Relaxed structures from a DFT study of Os on Ir's site at the 1/2⟨110⟩ 60° dislocation in Ir (Fm-3m)

They can include metastable forms and reference structures, such as a clean host or a free molecule. Learned potentials proposed many of the starting structures, and made any amorphous part.

The defect in the dipole's cell (Ir629Os), relaxed in PBEsol with the first 423 atoms held:
630
Lattice="41.2196 0 -0.6772 1.2199 26.5685 0.7014 0 0 8.1259" pbc="T T T"
Ir 29.19 1.041 -0.292
Ir 24.336 1.26 -0.314
Ir 35.643 3.057 -0.193
Ir 30.854 3.17 -0.224
Ir 26.027 3.374 -0.24
Ir 32.51 5.323 -0.163
Ir 27.737 5.492 -0.171
Ir 22.82 5.698 -0.175
Ir 40.429 3.069 -0.131
Ir 37.247 5.254 -0.142
Ir 34.148 7.5 -0.118
Ir 38.822 7.468 -0.115
Ir 29.502 7.641 -0.119
Ir 24.94 7.872 -0.109
Ir 20.484 8.04 -0.073
Ir 26.536 10.019 -0.053
Ir 16.011 7.983 0.024
Ir 21.998 10.23 -0.01
Ir 28.119 12.183 -0.007
Ir 23.564 12.403 0.025
Ir 17.475 10.246 0.074
Ir 19.005 12.484 0.07
Ir 25.146 14.57 0.064
Ir 15.953 14.682 0.139
Ir 20.551 14.695 0.09
Ir 22.118 16.889 0.12
Ir 12.946 10.178 0.213
Ir 14.444 12.432 0.158
Ir 11.351 14.57 0.23
Ir 23.715 19.074 0.159
Ir 25.382 21.24 0.206
Ir 11.497 7.925 0.259
Ir 9.859 12.287 0.304
Ir 27.056 23.379 0.269
Ir 28.732 25.497 0.338
Ir 23.893 25.694 0.313
Ir 8.376 9.992 0.387
Ir 5.27 12.09 0.448
Ir 6.76 14.384 0.36
Ir 2.274 7.549 0.544
Ir 6.922 7.704 0.468
Ir 3.773 9.811 0.503
Ir 2.463 0.949 0.604
Ir 3.997 3.19 0.607
Ir 0.762 5.301 0.563
Ir 5.506 5.436 0.586
Ir 7.292 1.122 0.678
Ir 8.803 3.365 0.669
Ir 10.305 5.602 0.677
Ir 12.145 1.304 0.775
Ir 17.028 1.386 0.948
Ir 13.699 3.519 0.879
Ir 21.9 1.357 1.022
Ir 18.641 3.585 1.041
Ir 26.766 1.15 1.052
Ir 33.252 3.097 1.143
Ir 28.447 3.265 1.122
Ir 23.597 3.489 1.104
Ir 15.245 5.711 1.092
Ir 38.034 3.048 1.187
Ir 34.88 5.274 1.2
Ir 39.614 5.263 1.228
Ir 30.131 5.398 1.186
Ir 25.317 5.599 1.183
Ir 20.22 5.746 1.175
Ir 36.484 7.469 1.239
Ir 41.159 7.496 1.235
Ir 31.819 7.558 1.235
Ir 27.206 7.746 1.238
Ir 18.258 8.008 1.315
Ir 22.705 7.995 1.259
Ir 28.818 9.905 1.289
Ir 24.265 10.141 1.319
Ir 19.733 10.259 1.379
Ir 25.842 12.299 1.363
Ir 21.284 12.469 1.398
Ir 22.851 14.649 1.43
Ir 6.988 25.452 1.382
Ir 13.752 7.978 1.495
Ir 15.216 10.219 1.49
Ir 16.726 12.467 1.462
Ir 13.652 14.636 1.533
Ir 18.251 14.704 1.465
Ir 24.428 16.827 1.468
Ir 15.171 16.891 1.512
Ir 19.802 16.921 1.481
Ir 12.038 19.034 1.535
Ir 26.037 19 1.513
Ir 16.707 19.131 1.51
Ir 21.382 19.122 1.511
Ir 8.789 21.141 1.481
Ir 13.537 21.285 1.504
Ir 18.272 21.353 1.531
Ir 10.291 23.387 1.456
Ir 15.081 23.522 1.514
Ir 11.82 25.629 1.454
Ir 12.154 12.372 1.579
Ir 9.054 14.484 1.645
Ir 10.546 16.768 1.584
Ir 7.398 18.868 1.626
Ir 23.007 21.306 1.554
Ir 24.653 23.467 1.613
Ir 19.867 23.557 1.579
Ir 16.652 25.742 1.564
Ir 21.483 25.749 1.647
Ir 9.222 7.81 1.74
Ir 10.664 10.097 1.656
Ir 7.565 12.187 1.735
Ir 26.309 25.604 1.682
Ir 6.079 9.893 1.807
Ir 1.602 3.119 1.934
Ir 3.131 5.362 1.928
Ir 4.603 7.618 1.871
Ir 4.875 1.031 1.997
Ir 6.399 3.274 1.99
Ir 7.892 5.521 1.958
Ir 9.719 1.218 2.072
Ir 11.224 3.461 2.081
Ir 14.583 1.353 2.225
Ir 19.468 1.397 2.347
Ir 16.165 3.555 2.34
Ir 12.782 5.647 2.277
Ir 29.19 1.041 2.416
Ir 24.336 1.26 2.395
Ir 21.138 3.581 2.435
Ir 35.643 3.057 2.515
Ir 30.854 3.17 2.485
Ir 26.027 3.374 2.469
Ir 32.51 5.323 2.546
Ir 27.737 5.492 2.538
Ir 17.706 5.741 2.507
Ir 22.82 5.698 2.534
Ir 40.429 3.069 2.577
Ir 37.247 5.254 2.567
Ir 34.148 7.5 2.59
Ir 38.822 7.468 2.594
Ir 29.502 7.641 2.589
Ir 24.94 7.872 2.6
Ir 20.484 8.04 2.636
Ir 16.011 7.983 2.732
Ir 26.536 10.019 2.656
Ir 21.998 10.23 2.698
Ir 28.119 12.183 2.702
Ir 23.564 12.403 2.733
Ir 4.559 25.355 2.693
Ir 17.475 10.246 2.783
Ir 19.005 12.484 2.778
Ir 25.146 14.57 2.772
Ir 15.953 14.682 2.848
Ir 20.551 14.695 2.799
Ir 17.486 16.921 2.847
Ir 22.118 16.889 2.828
Ir 11.166 21.22 2.848
Ir 7.888 23.301 2.78
Ir 12.688 23.464 2.837
Ir 9.407 25.544 2.772
Ir 12.946 10.178 2.922
Ir 14.444 12.432 2.867
Ir 11.351 14.57 2.938
Ir 12.857 16.839 2.896
Ir 9.711 18.96 2.923
Ir 14.371 19.093 2.871
Ir 19.045 19.142 2.863
Ir 23.715 19.074 2.867
Ir 25.382 21.24 2.915
Ir 15.905 21.333 2.87
Ir 20.639 21.343 2.898
Ir 17.475 23.554 2.904
Ir 14.233 25.7 2.857
Ir 11.497 7.925 2.968
Ir 9.859 12.287 3.013
Ir 8.244 16.68 2.993
Ir 27.056 23.379 2.977
Ir 22.258 23.529 2.953
Ir 28.732 25.497 3.046
Ir 23.893 25.694 3.022
Ir 19.07 25.762 2.969
Ir 8.376 9.992 3.096
Ir 6.76 14.384 3.069
Ir 6.922 7.704 3.177
Ir 3.773 9.811 3.212
Ir 5.27 12.09 3.156
Ir 2.463 0.949 3.312
Ir 3.997 3.19 3.316
Ir 0.762 5.301 3.272
Ir 5.506 5.436 3.295
Ir 2.274 7.549 3.253
Ir 7.292 1.122 3.386
Ir 8.803 3.365 3.377
Ir 10.305 5.602 3.386
Ir 12.145 1.304 3.484
Ir 13.699 3.519 3.587
Ir 17.028 1.386 3.657
Ir 21.9 1.357 3.731
Ir 18.641 3.585 3.749
Ir 26.766 1.15 3.761
Ir 28.447 3.265 3.831
Ir 23.597 3.489 3.813
Ir 15.245 5.711 3.801
Ir 38.034 3.048 3.895
Ir 33.252 3.097 3.852
Ir 34.88 5.274 3.908
Ir 39.614 5.263 3.937
Ir 30.131 5.398 3.894
Ir 25.317 5.599 3.892
Ir 20.22 5.746 3.883
Ir 36.484 7.469 3.947
Ir 41.159 7.496 3.944
Ir 31.819 7.558 3.943
Ir 27.206 7.746 3.947
Ir 18.258 8.008 4.023
Ir 22.705 7.995 3.968
Ir 28.818 9.905 3.998
Ir 24.265 10.141 4.028
Ir 19.733 10.259 4.088
Ir 25.842 12.299 4.071
Ir 21.284 12.469 4.106
Ir 22.851 14.649 4.139
Ir 6.988 25.452 4.091
Ir 13.752 7.978 4.203
Ir 15.216 10.219 4.199
Ir 16.726 12.467 4.17
Ir 13.652 14.636 4.241
Ir 18.251 14.704 4.174
Ir 24.428 16.827 4.177
Ir 15.171 16.891 4.221
Ir 19.802 16.921 4.19
Ir 12.038 19.034 4.244
Ir 26.037 19 4.222
Ir 16.707 19.132 4.218
Ir 21.382 19.122 4.219
Ir 8.789 21.141 4.19
Ir 13.537 21.285 4.213
Ir 18.272 21.353 4.239
Ir 10.291 23.387 4.164
Ir 15.081 23.522 4.222
Ir 11.82 25.629 4.163
Ir 12.154 12.372 4.288
Ir 10.546 16.768 4.292
Ir 7.398 18.868 4.335
Ir 23.007 21.306 4.263
Ir 24.653 23.467 4.322
Ir 19.867 23.557 4.287
Ir 16.652 25.742 4.273
Ir 9.222 7.81 4.449
Ir 10.664 10.097 4.365
Ir 7.565 12.187 4.444
Ir 9.054 14.484 4.353
Ir 26.309 25.604 4.39
Ir 21.483 25.749 4.355
Ir 6.079 9.893 4.516
Ir 1.602 3.119 4.642
Ir 3.131 5.362 4.637
Ir 4.603 7.618 4.579
Ir 4.875 1.031 4.705
Ir 6.399 3.274 4.699
Ir 7.892 5.521 4.667
Ir 9.719 1.218 4.78
Ir 11.224 3.461 4.79
Ir 14.583 1.353 4.933
Ir 16.165 3.555 5.048
Ir 12.782 5.647 4.985
Ir 29.19 1.041 5.125
Ir 24.336 1.26 5.103
Ir 19.468 1.397 5.056
Ir 21.138 3.581 5.144
Ir 35.643 3.057 5.224
Ir 30.854 3.17 5.194
Ir 26.027 3.374 5.178
Ir 27.737 5.492 5.246
Ir 17.706 5.741 5.216
Ir 22.82 5.698 5.243
Ir 40.429 3.069 5.286
Ir 32.51 5.323 5.254
Ir 37.247 5.254 5.275
Ir 34.148 7.5 5.299
Ir 38.822 7.468 5.302
Ir 29.502 7.641 5.298
Ir 24.94 7.872 5.308
Ir 20.484 8.04 5.344
Ir 16.011 7.983 5.441
Ir 26.536 10.019 5.365
Ir 21.998 10.23 5.407
Ir 28.119 12.183 5.411
Ir 23.564 12.403 5.442
Ir 4.559 25.355 5.402
Ir 17.475 10.246 5.492
Ir 19.005 12.484 5.487
Ir 25.146 14.57 5.481
Ir 20.551 14.695 5.508
Ir 22.118 16.889 5.537
Ir 7.888 23.301 5.489
Ir 12.688 23.464 5.546
Ir 9.407 25.544 5.481
Ir 12.946 10.178 5.63
Ir 14.444 12.432 5.576
Ir 11.351 14.57 5.647
Ir 15.953 14.682 5.556
Ir 12.857 16.839 5.605
Ir 17.486 16.921 5.556
Ir 9.711 18.96 5.631
Ir 14.371 19.093 5.58
Ir 19.045 19.142 5.572
Ir 23.715 19.074 5.576
Ir 11.166 21.22 5.557
Ir 25.382 21.24 5.623
Ir 15.905 21.333 5.579
Ir 20.639 21.343 5.607
Ir 17.475 23.554 5.613
Ir 14.233 25.7 5.565
Ir 11.497 7.925 5.676
Ir 9.859 12.287 5.722
Ir 8.244 16.68 5.702
Ir 27.056 23.379 5.686
Ir 22.258 23.529 5.662
Ir 23.893 25.694 5.73
Ir 19.07 25.762 5.678
Ir 8.376 9.992 5.804
Ir 6.76 14.384 5.778
Ir 28.732 25.497 5.755
Ir 6.922 7.704 5.885
Ir 3.773 9.811 5.921
Ir 5.27 12.09 5.865
Ir 2.463 0.949 6.021
Ir 3.997 3.19 6.024
Ir 0.762 5.301 5.981
Ir 5.506 5.436 6.003
Ir 2.274 7.549 5.961
Ir 7.292 1.122 6.095
Ir 8.803 3.365 6.086
Ir 10.305 5.602 6.094
Ir 12.145 1.304 6.192
Ir 13.699 3.519 6.296
Ir 17.028 1.386 6.366
Ir 21.9 1.357 6.439
Ir 26.766 1.15 6.47
Ir 28.447 3.265 6.539
Ir 23.597 3.489 6.521
Ir 18.641 3.585 6.458
Ir 15.245 5.711 6.509
Ir 38.034 3.048 6.604
Ir 33.252 3.097 6.561
Ir 34.88 5.274 6.617
Ir 39.614 5.263 6.645
Ir 30.131 5.398 6.603
Ir 25.317 5.599 6.6
Ir 20.22 5.746 6.592
Ir 36.484 7.469 6.656
Ir 41.159 7.496 6.652
Ir 31.819 7.558 6.652
Ir 27.206 7.746 6.655
Ir 18.258 8.008 6.732
Ir 22.705 7.995 6.677
Ir 28.818 9.905 6.707
Ir 24.265 10.141 6.737
Ir 19.733 10.259 6.796
Ir 25.842 12.299 6.78
Ir 21.284 12.469 6.815
Ir 22.851 14.649 6.848
Ir 6.988 25.452 6.799
Ir 13.752 7.978 6.912
Ir 15.216 10.219 6.908
Ir 16.726 12.467 6.879
Ir 18.251 14.704 6.882
Ir 24.428 16.827 6.886
Ir 15.171 16.891 6.929
Ir 19.802 16.921 6.899
Ir 26.037 19 6.931
Ir 16.707 19.132 6.927
Ir 21.382 19.122 6.928
Ir 8.789 21.141 6.899
Ir 13.537 21.285 6.922
Ir 18.272 21.353 6.948
Ir 10.291 23.387 6.873
Ir 15.081 23.522 6.931
Ir 11.82 25.629 6.871
Ir 12.154 12.372 6.997
Ir 13.652 14.636 6.95
Ir 10.546 16.768 7.001
Ir 7.398 18.868 7.043
Ir 12.038 19.034 6.952
Ir 23.007 21.306 6.971
Ir 24.653 23.467 7.03
Ir 19.867 23.557 6.996
Ir 16.652 25.742 6.982
Ir 10.664 10.097 7.074
Ir 9.054 14.484 7.062
Ir 26.309 25.604 7.099
Ir 21.483 25.749 7.064
Ir 9.222 7.81 7.158
Ir 6.079 9.893 7.224
Ir 7.565 12.187 7.153
Ir 3.131 5.362 7.346
Ir 4.603 7.618 7.288
Ir 4.875 1.031 7.414
Ir 1.602 3.119 7.351
Ir 6.399 3.274 7.407
Ir 7.892 5.521 7.376
Ir 9.719 1.218 7.489
Ir 11.224 3.461 7.498
Ir 14.583 1.353 7.642
Ir 12.782 5.647 7.694
Ir 19.468 1.397 7.765
Ir 16.165 3.555 7.757
Ir 21.138 3.581 7.852
Ir 17.706 5.741 7.925
Ir 4.559 25.355 8.11
Ir 7.888 23.301 8.198
Ir 9.407 25.544 8.19
Ir 12.857 16.839 8.313
Ir 17.486 16.921 8.265
Ir 9.711 18.96 8.34
Ir 14.371 19.093 8.289
Ir 19.045 19.142 8.28
Ir 11.166 21.22 8.266
Ir 15.905 21.333 8.287
Ir 20.639 21.343 8.316
Ir 12.688 23.464 8.254
Ir 17.475 23.554 8.321
Ir 14.233 25.7 8.274
Ir 8.244 16.68 8.411
Ir 22.258 23.529 8.371
Ir 19.07 25.762 8.387
Ir 34.02 0.873 -0.262
Ir 38.85 0.856 -0.191
Ir 35.735 9.695 -0.085
Ir 40.366 9.702 -0.11
Ir 31.115 9.811 -0.072
Ir 37.292 11.906 -0.064
Ir 38.822 14.139 -0.053
Ir 40.341 16.38 -0.075
Ir 41.806 18.627 -0.059
Ir 32.692 11.982 -0.032
Ir 34.26 14.151 0.003
Ir 29.708 14.349 0.036
Ir 35.824 16.373 0.032
Ir 31.285 16.507 0.081
Ir 26.726 16.74 0.108
Ir 32.854 18.647 0.141
Os 37.29 18.6 0.096
Ir 28.339 18.902 0.157
Ir 35.273 20.864 0.212
Ir 30.18 21.047 0.21
Ir 40.255 20.887 0.271
Ir 36.848 23.023 0.342
Ir 31.902 23.156 0.285
Ir 3.663 16.477 0.445
Ir 38.469 25.217 0.426
Ir 33.597 25.279 0.364
Ir 2.17 14.212 0.516
Ir 41.784 23.078 0.463
Ir 0.67 11.954 0.553
Ir 36.433 0.846 1.12
Ir 31.609 0.942 1.074
Ir 33.421 9.737 1.276
Ir 38.05 9.683 1.259
Ir 34.993 11.926 1.309
Ir 39.589 11.917 1.265
Ir 30.4 12.071 1.334
Ir 36.545 14.131 1.333
Ir 41.101 14.163 1.255
Ir 38.079 16.377 1.331
Ir 3.974 20.985 1.345
Ir 2.134 25.279 1.272
Ir 31.984 14.237 1.376
Ir 27.43 14.466 1.405
Ir 33.552 16.4 1.413
Ir 39.539 18.627 1.394
Ir 5.483 23.21 1.39
Ir 29.012 16.631 1.451
Ir 35.078 18.569 1.475
Ir 30.614 18.782 1.506
Ir 37.785 20.848 1.578
Ir 32.646 20.937 1.564
Ir 27.77 21.152 1.564
Ir 29.472 23.273 1.631
Ir 5.949 16.578 1.71
Ir 34.348 23.047 1.655
Ir 39.32 23.042 1.737
Ir 36.03 25.217 1.744
Ir 31.161 25.385 1.703
Ir 4.465 14.287 1.794
Ir 40.912 25.244 1.845
Ir 0.049 0.887 1.905
Ir 1.461 9.748 1.895
Ir 2.971 12.011 1.86
Ir 1.383 16.413 1.887
Ir 2.839 18.654 1.85
Ir 34.021 0.872 2.447
Ir 1.477 20.937 2.418
Ir 38.849 0.855 2.518
Ir 35.734 9.694 2.624
Ir 40.366 9.704 2.599
Ir 31.114 9.809 2.636
Ir 37.291 11.905 2.645
Ir 40.336 16.382 2.635
Ir 32.692 11.983 2.676
Ir 38.823 14.131 2.658
Ir 34.264 14.157 2.711
Ir 29.708 14.349 2.745
Ir 35.817 16.352 2.741
Ir 41.805 18.628 2.653
Ir 3.047 23.114 2.667
Ir 31.285 16.508 2.79
Ir 26.726 16.74 2.816
Ir 37.304 18.577 2.778
Ir 6.396 21.055 2.808
Ir 32.853 18.651 2.854
Ir 28.338 18.902 2.866
Ir 35.227 20.874 2.926
Ir 30.181 21.047 2.919
Ir 40.242 20.883 2.98
Ir 36.836 23.017 3.05
Ir 31.9 23.158 2.994
Ir 5.105 18.754 3.08
Ir 38.465 25.215 3.135
Ir 33.597 25.278 3.072
Ir 2.171 14.212 3.225
Ir 3.663 16.477 3.154
Ir 41.78 23.075 3.172
Ir 0.67 11.954 3.262
Ir 36.432 0.846 3.828
Ir 31.61 0.941 3.783
Ir 33.421 9.737 3.985
Ir 38.05 9.683 3.968
Ir 34.992 11.925 4.017
Ir 39.59 11.913 3.974
Ir 30.401 12.072 4.043
Ir 36.545 14.128 4.044
Ir 41.102 14.163 3.964
Ir 2.133 25.278 3.981
Ir 31.985 14.238 4.084
Ir 27.43 14.466 4.114
Ir 33.554 16.405 4.123
Ir 38.079 16.359 4.05
Ir 39.538 18.622 4.11
Ir 3.977 20.985 4.055
Ir 5.484 23.21 4.099
Ir 29.012 16.631 4.16
Ir 35.086 18.574 4.182
Ir 30.612 18.782 4.215
Ir 32.646 20.941 4.275
Ir 37.773 20.853 4.283
Ir 27.773 21.152 4.273
Ir 29.473 23.274 4.339
Ir 5.95 16.578 4.419
Ir 39.316 23.041 4.447
Ir 34.346 23.051 4.366
Ir 31.16 25.386 4.412
Ir 4.465 14.287 4.503
Ir 36.028 25.218 4.454
Ir 0.049 0.887 4.613
Ir 1.461 9.748 4.604
Ir 2.971 12.011 4.569
Ir 1.383 16.411 4.595
Ir 2.838 18.654 4.559
Ir 40.909 25.241 4.553
Ir 1.482 20.938 5.127
Ir 34.021 0.872 5.156
Ir 38.848 0.855 5.226
Ir 35.734 9.694 5.332
Ir 40.365 9.704 5.306
Ir 31.114 9.809 5.345
Ir 40.335 16.382 5.344
Ir 37.291 11.905 5.354
Ir 32.693 11.983 5.385
Ir 38.823 14.132 5.363
Ir 34.265 14.159 5.422
Ir 35.819 16.355 5.444
Ir 41.808 18.626 5.354
Ir 3.05 23.115 5.375
Ir 29.708 14.349 5.453
Ir 31.286 16.507 5.499
Ir 26.726 16.74 5.525
Ir 37.298 18.596 5.531
Ir 6.397 21.055 5.517
Ir 32.854 18.649 5.553
Ir 28.339 18.902 5.574
Ir 35.219 20.872 5.628
Ir 30.18 21.047 5.628
Ir 40.247 20.882 5.686
Ir 31.9 23.157 5.703
Ir 5.104 18.755 5.787
Ir 36.834 23.014 5.757
Ir 38.465 25.214 5.844
Ir 33.598 25.277 5.783
Ir 2.171 14.212 5.934
Ir 3.663 16.477 5.862
Ir 41.782 23.075 5.879
Ir 0.67 11.954 5.971
Ir 36.432 0.847 6.537
Ir 31.609 0.941 6.492
Ir 33.421 9.737 6.693
Ir 38.05 9.683 6.677
Ir 34.992 11.926 6.726
Ir 39.589 11.916 6.683
Ir 41.101 14.163 6.672
Ir 2.133 25.278 6.689
Ir 30.4 12.072 6.751
Ir 36.545 14.13 6.753
Ir 31.984 14.237 6.792
Ir 27.43 14.466 6.823
Ir 33.554 16.402 6.832
Ir 38.075 16.381 6.769
Ir 39.538 18.628 6.825
Ir 3.975 20.985 6.763
Ir 5.483 23.21 6.808
Ir 29.012 16.631 6.869
Ir 35.078 18.572 6.893
Ir 30.615 18.783 6.924
Ir 37.798 20.847 6.991
Ir 32.644 20.937 6.986
Ir 27.77 21.152 6.981
Ir 29.472 23.273 7.048
Ir 5.95 16.578 7.128
Ir 34.352 23.042 7.079
Ir 31.161 25.385 7.12
Ir 4.465 14.287 7.211
Ir 39.324 23.044 7.157
Ir 36.03 25.216 7.162
Ir 0.05 0.887 7.322
Ir 1.46 9.748 7.313
Ir 2.971 12.012 7.277
Ir 1.383 16.412 7.304
Ir 2.838 18.654 7.269
Ir 40.913 25.244 7.261
Ir 1.481 20.937 7.836
Ir 3.049 23.115 8.084
Ir 6.396 21.055 8.226
Ir 5.105 18.755 8.496
